Relaxed structures: TiN(001) on LaScO3(100) (orthorhombic perovskite structure)

The metal film is strained to fit the substrate, and the learned potential PET-MAD placed it. DFT then relaxed the substrate's upper half and the film's two nearest planes, with the rest of the film rigid.

The substrate's slab alone (24 La, 72 O and 24 Sc atoms), relaxed in r2SCAN+rVV10:
120
Lattice="-8.0714 0 0 0 -16.9937 0 0 0 29.9757" pbc="T T F"
O -7.952 -16.102 5.5
O -4.155 -16.102 5.501
O -7.952 -10.438 5.5
O -4.155 -10.438 5.501
O -7.952 -4.773 5.5
O -4.155 -4.773 5.501
O -6.054 -13.656 6.114
O -6.054 -7.992 6.114
O -6.054 -2.327 6.114
La -2.018 -16.884 6.211
La -2.018 -11.22 6.211
La -2.018 -5.555 6.211
Sc -7.97 -14.326 6.434
Sc -4.138 -14.326 6.433
Sc -7.97 -8.661 6.434
Sc -4.138 -8.661 6.433
Sc -7.97 -2.997 6.434
Sc -4.138 -2.997 6.433
O -2.018 -14.537 6.499
La -6.055 -11.359 6.536
O -2.018 -8.872 6.499
La -6.055 -5.694 6.536
O -2.018 -3.208 6.499
La -6.055 -0.03 6.536
O -3.653 -12.528 7.526
O -0.382 -12.528 7.526
O -3.653 -6.863 7.526
O -0.382 -6.863 7.526
O -3.653 -1.199 7.526
O -0.382 -1.199 7.526
O -7.659 -15.276 8.153
O -4.447 -15.275 8.154
O -7.659 -9.612 8.153
O -4.447 -9.61 8.154
O -7.659 -3.947 8.153
O -4.447 -3.946 8.154
La -2.019 -14.06 8.971
La -2.019 -8.396 8.971
La -2.019 -2.731 8.971
O -6.054 -11.895 9.076
O -6.054 -6.23 9.076
O -6.054 -0.566 9.076
Sc -8.049 -11.358 9.234
Sc -4.059 -11.358 9.233
Sc -8.049 -5.694 9.234
Sc -4.059 -5.694 9.233
Sc -8.049 -0.029 9.234
Sc -4.059 -0.029 9.233
O -2.018 -16.464 9.326
O -2.018 -10.8 9.326
O -2.018 -5.135 9.326
La -6.054 -14.22 9.602
La -6.054 -8.556 9.602
La -6.054 -2.891 9.602
O -3.618 -13.004 10.446
O -0.418 -13.004 10.446
O -3.618 -7.339 10.446
O -0.418 -7.339 10.446
O -3.618 -1.675 10.446
O -0.418 -1.675 10.446
O -7.654 -15.836 10.974
O -4.453 -15.836 10.974
O -7.654 -10.171 10.974
O -4.453 -10.171 10.974
O -7.654 -4.507 10.974
O -4.453 -4.507 10.974
La -2.019 -11.388 11.819
La -2.019 -5.723 11.819
La -2.019 -0.059 11.819
O -6.054 -13.632 12.096
O -6.054 -7.968 12.096
O -6.054 -2.303 12.096
Sc -4.013 -14.191 12.186
Sc -0.024 -14.191 12.186
Sc -4.013 -8.526 12.186
Sc -0.024 -8.526 12.186
Sc -4.013 -2.861 12.186
Sc -0.024 -2.862 12.186
O -2.019 -14.727 12.344
O -2.019 -9.062 12.344
O -2.019 -3.398 12.344
La -6.053 -16.892 12.449
La -6.053 -11.228 12.449
La -6.053 -5.563 12.449
O -3.626 -12.443 13.266
O -0.414 -12.445 13.267
O -3.626 -6.778 13.266
O -0.414 -6.78 13.267
O -3.626 -1.114 13.266
O -0.414 -1.115 13.267
O -7.69 -15.361 13.892
O -4.419 -15.361 13.892
O -7.69 -9.697 13.892
O -4.419 -9.696 13.892
O -7.69 -4.032 13.892
O -4.419 -4.032 13.892
La -2.018 -14.191 14.883
O -6.054 -11.704 14.921
La -2.018 -8.527 14.883
O -6.054 -6.039 14.921
La -2.018 -2.862 14.883
O -6.054 -0.374 14.921
Sc -3.935 -11.494 14.986
Sc -0.102 -11.494 14.986
Sc -3.935 -5.83 14.986
Sc -0.102 -5.83 14.986
Sc -3.935 -0.165 14.986
Sc -0.102 -0.165 14.986
La -6.054 -14.052 15.206
La -6.054 -8.388 15.206
La -6.054 -2.723 15.206
O -2.018 -16.489 15.306
O -2.018 -10.824 15.306
O -2.018 -5.16 15.306
O -3.917 -13.271 15.918
O -0.119 -13.271 15.919
O -3.917 -7.606 15.918
O -0.119 -7.606 15.919
O -3.917 -1.942 15.918
O -0.119 -1.942 15.919

The strained film alone (64 N and 64 Ti atoms), relaxed in r2SCAN+rVV10:
128
Lattice="-8.0714 0 0 0 -16.9937 0 0 0 29.9757" pbc="T T F"
N -4.902 -15.439 17.981
N -0.867 -15.439 17.981
N -6.92 -13.315 17.981
N -2.884 -13.315 17.981
N -4.902 -11.191 17.981
N -0.867 -11.191 17.981
N -6.92 -9.066 17.981
N -2.884 -9.066 17.981
N -4.902 -6.942 17.981
N -0.867 -6.942 17.981
N -6.92 -4.818 17.981
N -2.884 -4.818 17.981
N -4.902 -2.694 17.981
N -0.867 -2.694 17.981
N -6.92 -0.57 17.981
N -2.884 -0.57 17.981
Ti -6.92 -15.439 18.149
Ti -2.884 -15.439 18.149
Ti -4.902 -13.315 18.149
Ti -0.866 -13.315 18.149
Ti -6.92 -11.191 18.149
Ti -2.884 -11.191 18.149
Ti -4.902 -9.067 18.149
Ti -0.866 -9.067 18.149
Ti -6.92 -6.942 18.149
Ti -2.884 -6.942 18.149
Ti -4.902 -4.818 18.149
Ti -0.866 -4.818 18.149
Ti -6.92 -2.694 18.149
Ti -2.884 -2.694 18.149
Ti -4.902 -0.57 18.149
Ti -0.866 -0.57 18.149
N -6.92 -15.439 20.171
Ti -4.902 -15.439 20.168
N -2.884 -15.439 20.171
Ti -0.867 -15.439 20.168
Ti -6.92 -13.314 20.168
N -4.902 -13.315 20.171
Ti -2.884 -13.314 20.168
N -0.867 -13.315 20.171
N -6.92 -11.19 20.171
Ti -4.902 -11.19 20.168
N -2.884 -11.19 20.171
Ti -0.867 -11.19 20.168
Ti -6.92 -9.066 20.168
N -4.902 -9.066 20.171
Ti -2.884 -9.066 20.168
N -0.867 -9.066 20.171
N -6.92 -6.942 20.171
Ti -4.902 -6.942 20.168
N -2.884 -6.942 20.171
Ti -0.867 -6.942 20.168
Ti -6.92 -4.818 20.168
N -4.902 -4.818 20.171
Ti -2.884 -4.818 20.168
N -0.867 -4.818 20.171
N -6.92 -2.694 20.171
Ti -4.902 -2.693 20.168
N -2.884 -2.694 20.171
Ti -0.867 -2.693 20.168
Ti -6.92 -0.569 20.168
N -4.902 -0.569 20.171
Ti -2.884 -0.569 20.168
N -0.867 -0.569 20.171
Ti -6.92 -15.44 22.318
N -4.903 -15.44 22.318
Ti -2.885 -15.44 22.318
N -0.867 -15.44 22.318
N -6.92 -13.316 22.318
Ti -4.903 -13.316 22.318
N -2.885 -13.316 22.318
Ti -0.867 -13.316 22.318
Ti -6.92 -11.192 22.318
N -4.903 -11.192 22.318
Ti -2.885 -11.192 22.318
N -0.867 -11.192 22.318
N -6.92 -9.068 22.318
Ti -4.903 -9.068 22.318
N -2.885 -9.068 22.318
Ti -0.867 -9.068 22.318
Ti -6.92 -6.943 22.318
N -4.903 -6.943 22.318
Ti -2.885 -6.943 22.318
N -0.867 -6.943 22.318
N -6.92 -4.819 22.318
Ti -4.903 -4.819 22.318
N -2.885 -4.819 22.318
Ti -0.867 -4.819 22.318
Ti -6.92 -2.695 22.318
N -4.903 -2.695 22.318
Ti -2.885 -2.695 22.318
N -0.867 -2.695 22.318
N -6.92 -0.571 22.318
Ti -4.903 -0.571 22.318
N -2.885 -0.571 22.318
Ti -0.867 -0.571 22.318
N -6.92 -15.44 24.431
Ti -4.903 -15.44 24.431
N -2.885 -15.44 24.431
Ti -0.867 -15.44 24.431
Ti -6.92 -13.316 24.431
N -4.903 -13.316 24.431
Ti -2.885 -13.316 24.431
N -0.867 -13.316 24.431
N -6.92 -11.192 24.431
Ti -4.903 -11.192 24.431
N -2.885 -11.192 24.431
Ti -0.867 -11.192 24.431
Ti -6.92 -9.068 24.431
N -4.903 -9.068 24.431
Ti -2.885 -9.068 24.431
N -0.867 -9.068 24.431
N -6.92 -6.943 24.431
Ti -4.903 -6.943 24.431
N -2.885 -6.943 24.431
Ti -0.867 -6.943 24.431
Ti -6.92 -4.819 24.431
N -4.903 -4.819 24.431
Ti -2.885 -4.819 24.431
N -0.867 -4.819 24.431
N -6.92 -2.695 24.431
Ti -4.903 -2.695 24.431
N -2.885 -2.695 24.431
Ti -0.867 -2.695 24.431
Ti -6.92 -0.571 24.431
N -4.903 -0.571 24.431
Ti -2.885 -0.571 24.431
N -0.867 -0.571 24.431
